Relaxed structures from a DFT study of the gas-phase ligand exchange BBr3 + AlH3 → BHBr2 + AlH2Br

They can include metastable forms and fragments. Learned potentials proposed many of the starting structures.

A free molecule (1 B, 2 Br and 1 H atoms, singlet), relaxed in ωB97X-D3(BJ):
4
pbc="F F F"
Br -1.04 -1.098 0.998
B 0.111 -0.08 -0.104
H 0.877 -0.632 -0.824
Br 0.051 1.81 -0.071

A free molecule (1 Al, 1 Br and 2 H atoms, singlet), relaxed in ωB97X-D3(BJ):
4
pbc="F F F"
Al -0.192 -0.021 0.037
Br 2.005 0.208 -0.385
H -1.097 -0.615 -1.106
H -0.715 0.428 1.453

The products' complex (1 Al, 1 B, 3 Br and 3 H atoms, singlet), relaxed in ωB97X-D3(BJ):
8
pbc="F F F"
Br 1.314 0.294 -2.731
B 0.225 -0.478 1.058
Br 0.568 1.64 0.761
Br -1.421 -0.744 2.056
Al -0.239 0.503 -1.133
H -1.774 0.608 -1.381
H 0.08 -0.918 -0.12
H 1.246 -0.906 1.489

An intermediate (1 Al, 1 B, 3 Br and 3 H atoms, singlet), relaxed in ωB97X-D3(BJ):
8
pbc="F F F"
Br -0.904 0.413 1.589
B 0.854 -0.337 0.584
Br 1.063 -2.219 1.008
Br 2.337 0.867 0.925
Al -1.094 0.431 -0.778
H -0.862 1.861 -1.378
H -1.948 -0.77 -1.313
H 0.555 -0.246 -0.636
